Relaxed structures from a DFT study of RhI2 adsorbed on Si-terminated MnP-type RhSi(011) (axes b < a < c)

They can include metastable forms and reference structures, such as a clean host or a free molecule. Learned potentials proposed many of the starting structures, and made any amorphous part.

A slab (I2Rh49Si48), relaxed in rev-vdW-DF2 with the first 48 atoms held:
99
Lattice="13.2151 0 0 -5.5688 11.9845 0 0 0 22.5" pbc="T T F"
Si 12.645 1.027 6
Si 5.431 1.414 6
Si 7.949 4.023 6
Si 0.735 4.41 6
Si 3.253 7.019 6
Si 9.255 7.406 6
Si -1.443 10.016 6
Si 4.559 10.403 6
Rh 10.353 0.718 6.726
Rh 1.421 2.201 6.726
Rh 5.657 3.714 6.726
Rh 9.94 5.197 6.726
Rh 0.961 6.71 6.726
Rh 5.244 8.194 6.726
Rh -3.735 9.707 6.726
Rh 0.548 11.19 6.726
Rh 3.475 0.243 6.992
Rh 7.711 1.756 6.992
Rh -1.221 3.239 6.992
Rh 3.015 4.752 6.992
Rh 7.298 6.235 6.992
Rh -1.681 7.748 6.992
Rh 2.602 9.231 6.992
Rh 6.838 10.744 6.992
Si 3.701 2.543 7.718
Si 9.702 2.93 7.718
Si -0.995 5.539 7.718
Si 5.006 5.926 7.718
Si 7.524 8.535 7.718
Si 0.31 8.922 7.718
Si 2.828 11.531 7.718
Si -4.386 11.918 7.718
Si 0.161 2.173 8.795
Si 6.162 2.559 8.795
Si 8.68 5.169 8.795
Si 1.466 5.556 8.795
Si 3.984 8.165 8.795
Si -3.23 8.552 8.795
Si -0.712 11.161 8.795
Si 5.289 11.548 8.795
Rh 6.848 0.35 9.521
Rh 11.084 1.863 9.521
Rh 2.152 3.346 9.521
Rh 6.388 4.859 9.521
Rh -2.544 6.343 9.521
Rh 1.692 7.856 9.521
Rh 5.975 9.339 9.521
Rh -3.004 10.852 9.521
Rh 4.217 1.399 9.732
Rh 8.445 2.923 9.728
Rh -0.477 4.389 9.74
Rh 3.747 5.919 9.741
Rh 8.046 7.389 9.732
Rh -0.95 8.909 9.737
Rh 7.562 11.9 9.738
Rh 3.369 10.414 9.771
Si 9.13 0.73 10.517
Si 1.906 1.086 10.507
Si 4.427 3.704 10.481
Si 10.448 4.079 10.495
Si -0.268 6.7 10.49
Si 5.761 7.064 10.481
Si 8.255 9.688 10.502
Si 1.056 10.07 10.489
Si 5.61 0.464 11.647
Si 11.7 0.791 11.593
Si 0.937 3.477 11.642
Si 7.009 3.789 11.642
Si 4.743 9.396 11.616
Si 9.45 6.48 11.667
Si 2.308 6.796 11.664
Si -2.38 9.782 11.662
Rh 3.31 0.175 12.25
Rh 7.725 1.573 12.267
Rh -1.365 3.154 12.254
Rh 3.028 4.587 12.275
Rh 7.148 6.168 12.267
Rh -1.675 7.576 12.281
Rh 2.426 9.146 12.276
Rh 6.834 10.562 12.29
Rh 5.029 2.64 12.502
Rh 9.219 4.179 12.497
Rh 0.325 5.642 12.509
Rh 4.545 7.159 12.503
Rh 8.839 8.647 12.54
Rh -0.157 10.163 12.51
Rh 4.149 11.503 12.51
Rh 0.743 1.2 12.625
Si 5.261 4.942 13.049
Si 2.755 2.361 13.05
Si -1.985 5.329 13.051
Si 0.55 7.945 13.068
Si 6.542 8.319 13.085
Si -4.12 10.946 13.078
Si 1.823 11.351 13.06
Si 9.782 2.06 13.302
Rh 11.532 0.869 13.98
I 4.79 10.818 15.19
I 0.188 2.051 15.385

A slab (I2Rh49Si48), relaxed in rev-vdW-DF2 with the first 48 atoms held:
99
Lattice="13.2151 0 0 -5.5688 11.9845 0 0 0 22.5" pbc="T T F"
Si 12.645 1.027 6
Si 5.431 1.414 6
Si 7.949 4.023 6
Si 0.735 4.41 6
Si 3.253 7.019 6
Si 9.255 7.406 6
Si -1.443 10.016 6
Si 4.559 10.403 6
Rh 10.353 0.718 6.726
Rh 1.421 2.201 6.726
Rh 5.657 3.714 6.726
Rh 9.94 5.197 6.726
Rh 0.961 6.71 6.726
Rh 5.244 8.194 6.726
Rh -3.735 9.707 6.726
Rh 0.548 11.19 6.726
Rh 3.475 0.243 6.992
Rh 7.711 1.756 6.992
Rh -1.221 3.239 6.992
Rh 3.015 4.752 6.992
Rh 7.298 6.235 6.992
Rh -1.681 7.748 6.992
Rh 2.602 9.231 6.992
Rh 6.838 10.744 6.992
Si 3.701 2.543 7.718
Si 9.702 2.93 7.718
Si -0.995 5.539 7.718
Si 5.006 5.926 7.718
Si 7.524 8.535 7.718
Si 0.31 8.922 7.718
Si 2.828 11.531 7.718
Si -4.386 11.918 7.718
Si 0.161 2.173 8.795
Si 6.162 2.559 8.795
Si 8.68 5.169 8.795
Si 1.466 5.556 8.795
Si 3.984 8.165 8.795
Si -3.23 8.552 8.795
Si -0.712 11.161 8.795
Si 5.289 11.548 8.795
Rh 6.848 0.35 9.521
Rh 11.084 1.863 9.521
Rh 2.152 3.346 9.521
Rh 6.388 4.859 9.521
Rh -2.544 6.343 9.521
Rh 1.692 7.856 9.521
Rh 5.975 9.339 9.521
Rh -3.004 10.852 9.521
Rh 4.218 1.386 9.738
Rh 8.441 2.916 9.74
Rh -0.476 4.391 9.737
Rh 3.752 5.912 9.732
Rh 8.048 7.39 9.741
Rh 3.351 10.389 9.728
Rh 7.571 11.908 9.731
Rh -0.931 8.941 9.771
Si 9.125 0.708 10.495
Si 1.921 1.082 10.504
Si 4.441 3.684 10.508
Si 10.449 4.078 10.491
Si -0.268 6.7 10.488
Si 5.753 7.074 10.482
Si 8.238 9.699 10.481
Si 1.073 10.086 10.518
Si 5.616 0.459 11.594
Si 7.019 3.813 11.643
Si 2.317 6.782 11.646
Si 4.743 9.452 11.642
Si -2.432 9.759 11.616
Si 11.725 0.815 11.667
Si 0.92 3.461 11.662
Si 9.45 6.456 11.664
Rh 3.024 4.574 12.249
Rh 3.312 0.162 12.291
Rh 7.697 1.59 12.253
Rh -1.378 3.172 12.282
Rh 7.143 6.178 12.276
Rh -1.682 7.553 12.274
Rh 2.431 9.167 12.266
Rh 6.843 10.58 12.266
Rh 0.732 1.175 12.542
Rh 9.24 4.171 12.509
Rh 0.328 5.638 12.509
Rh 4.535 7.173 12.502
Rh 8.838 8.637 12.502
Rh -0.271 10.111 12.512
Rh 4.167 11.619 12.496
Rh 5.037 2.677 12.625
Si 5.24 4.993 13.049
Si 6.526 8.353 13.049
Si 9.93 1.943 13.051
Si 2.708 2.376 13.079
Si -1.982 5.346 13.068
Si 0.571 7.934 13.06
Si -4.166 10.936 13.085
Si 2.007 11.238 13.303
Rh 5.759 0.339 13.981
I -1.16 10.404 15.195
I 6.038 2.533 15.389

A slab (I2Rh49Si48), relaxed in rev-vdW-DF2 with the first 48 atoms held:
99
Lattice="13.2151 0 0 -5.5688 11.9845 0 0 0 22.5" pbc="T T F"
Si 12.645 1.027 6
Si 5.431 1.414 6
Si 7.949 4.023 6
Si 0.735 4.41 6
Si 3.253 7.019 6
Si 9.255 7.406 6
Si -1.443 10.016 6
Si 4.559 10.403 6
Rh 10.353 0.718 6.726
Rh 1.421 2.201 6.726
Rh 5.657 3.714 6.726
Rh 9.94 5.197 6.726
Rh 0.961 6.71 6.726
Rh 5.244 8.194 6.726
Rh -3.735 9.707 6.726
Rh 0.548 11.19 6.726
Rh 3.475 0.243 6.992
Rh 7.711 1.756 6.992
Rh -1.221 3.239 6.992
Rh 3.015 4.752 6.992
Rh 7.298 6.235 6.992
Rh -1.681 7.748 6.992
Rh 2.602 9.231 6.992
Rh 6.838 10.744 6.992
Si 3.701 2.543 7.718
Si 9.702 2.93 7.718
Si -0.995 5.539 7.718
Si 5.006 5.926 7.718
Si 7.524 8.535 7.718
Si 0.31 8.922 7.718
Si 2.828 11.531 7.718
Si -4.386 11.918 7.718
Si 0.161 2.173 8.795
Si 6.162 2.559 8.795
Si 8.68 5.169 8.795
Si 1.466 5.556 8.795
Si 3.984 8.165 8.795
Si -3.23 8.552 8.795
Si -0.712 11.161 8.795
Si 5.289 11.548 8.795
Rh 6.848 0.35 9.521
Rh 11.084 1.863 9.521
Rh 2.152 3.346 9.521
Rh 6.388 4.859 9.521
Rh -2.544 6.343 9.521
Rh 1.692 7.856 9.521
Rh 5.975 9.339 9.521
Rh -3.004 10.852 9.521
Rh 4.222 1.4 9.737
Rh -0.462 4.394 9.713
Rh 3.749 5.916 9.741
Rh 8.045 7.386 9.748
Rh -0.952 8.906 9.748
Rh 3.356 10.396 9.75
Rh 7.57 11.912 9.747
Rh 8.446 2.937 9.754
Si 10.453 4.117 10.431
Si 9.107 0.715 10.508
Si 1.914 1.085 10.507
Si 4.411 3.705 10.486
Si -0.282 6.705 10.495
Si 5.752 7.074 10.505
Si 8.254 9.698 10.488
Si 1.058 10.072 10.487
Si 11.684 0.785 11.646
Si 0.94 3.464 11.619
Si 6.954 3.761 11.624
Si 5.615 0.456 11.662
Si 9.471 6.443 11.658
Si 2.327 6.803 11.668
Si 4.748 9.461 11.669
Si -2.379 9.764 11.672
Rh -1.371 3.165 12.111
Rh 3.302 0.174 12.258
Rh 7.697 1.553 12.289
Rh 3.006 4.582 12.287
Rh 7.146 6.159 12.294
Rh -1.686 7.542 12.315
Rh 2.45 9.173 12.281
Rh 6.841 10.57 12.271
Rh 9.15 4.117 12.401
Rh 5.005 2.64 12.511
Rh 0.325 5.631 12.486
Rh 4.553 7.165 12.534
Rh 8.843 8.629 12.504
Rh -0.162 10.146 12.503
Rh 4.161 11.654 12.528
Rh 0.686 1.181 12.601
Si 2.714 2.345 13.055
Si 5.217 4.948 13.058
Si -1.975 5.267 13.149
Si 0.55 7.934 13.056
Si 6.536 8.357 13.069
Si -4.142 10.94 13.054
Si 1.827 11.336 13.068
Si 9.907 1.975 13.177
Rh 10.817 3.484 14.681
I 8.503 4.793 15.105
I -0.333 2.013 15.168

A slab (I2Rh49Si48), relaxed in rev-vdW-DF2 with the first 48 atoms held:
99
Lattice="13.2151 0 0 -5.5688 11.9845 0 0 0 22.5" pbc="T T F"
Si 12.645 1.027 6
Si 5.431 1.414 6
Si 7.949 4.023 6
Si 0.735 4.41 6
Si 3.253 7.019 6
Si 9.255 7.406 6
Si -1.443 10.016 6
Si 4.559 10.403 6
Rh 10.353 0.718 6.726
Rh 1.421 2.201 6.726
Rh 5.657 3.714 6.726
Rh 9.94 5.197 6.726
Rh 0.961 6.71 6.726
Rh 5.244 8.194 6.726
Rh -3.735 9.707 6.726
Rh 0.548 11.19 6.726
Rh 3.475 0.243 6.992
Rh 7.711 1.756 6.992
Rh -1.221 3.239 6.992
Rh 3.015 4.752 6.992
Rh 7.298 6.235 6.992
Rh -1.681 7.748 6.992
Rh 2.602 9.231 6.992
Rh 6.838 10.744 6.992
Si 3.701 2.543 7.718
Si 9.702 2.93 7.718
Si -0.995 5.539 7.718
Si 5.006 5.926 7.718
Si 7.524 8.535 7.718
Si 0.31 8.922 7.718
Si 2.828 11.531 7.718
Si -4.386 11.918 7.718
Si 0.161 2.173 8.795
Si 6.162 2.559 8.795
Si 8.68 5.169 8.795
Si 1.466 5.556 8.795
Si 3.984 8.165 8.795
Si -3.23 8.552 8.795
Si -0.712 11.161 8.795
Si 5.289 11.548 8.795
Rh 6.848 0.35 9.521
Rh 11.084 1.863 9.521
Rh 2.152 3.346 9.521
Rh 6.388 4.859 9.521
Rh -2.544 6.343 9.521
Rh 1.692 7.856 9.521
Rh 5.975 9.339 9.521
Rh -3.004 10.852 9.521
Rh 4.226 1.397 9.728
Rh 8.44 2.92 9.725
Rh -0.472 4.395 9.742
Rh 3.745 5.914 9.737
Rh 8.047 7.388 9.732
Rh -0.954 8.909 9.735
Rh 7.557 11.902 9.728
Rh 3.358 10.403 9.751
Si 9.113 0.726 10.498
Si 1.932 1.081 10.467
Si 4.428 3.701 10.483
Si 10.446 4.08 10.49
Si -0.272 6.705 10.489
Si 5.757 7.07 10.481
Si 8.258 9.693 10.503
Si 1.047 10.078 10.475
Si 11.691 0.793 11.576
Si 0.928 3.473 11.648
Si 4.741 9.403 11.627
Si 5.613 0.461 11.665
Si 7.007 3.778 11.661
Si 9.443 6.47 11.674
Si 2.318 6.779 11.665
Si -2.405 9.789 11.687
Rh 3.298 0.16 12.234
Rh -1.376 3.147 12.238
Rh 2.432 9.152 12.245
Rh 7.734 1.563 12.273
Rh 3.015 4.566 12.267
Rh 7.142 6.162 12.255
Rh -1.685 7.571 12.277
Rh 6.802 10.566 12.279
Rh 0.717 1.181 12.487
Rh 5.015 2.634 12.5
Rh 9.228 4.153 12.492
Rh 0.322 5.641 12.508
Rh 4.546 7.16 12.506
Rh 8.837 8.655 12.525
Rh -0.16 10.162 12.498
Rh 4.17 11.558 12.465
Si 0.544 7.948 13.045
Si 2.71 2.322 13.072
Si 5.246 4.939 13.052
Si -1.986 5.319 13.059
Si 6.543 8.335 13.092
Si 1.851 11.331 13.064
Si -4.15 10.962 13.225
Si 9.82 2.013 13.341
Rh 11.657 0.733 14.015
I -5.14 11.678 15.598
I 10.116 1.879 15.965
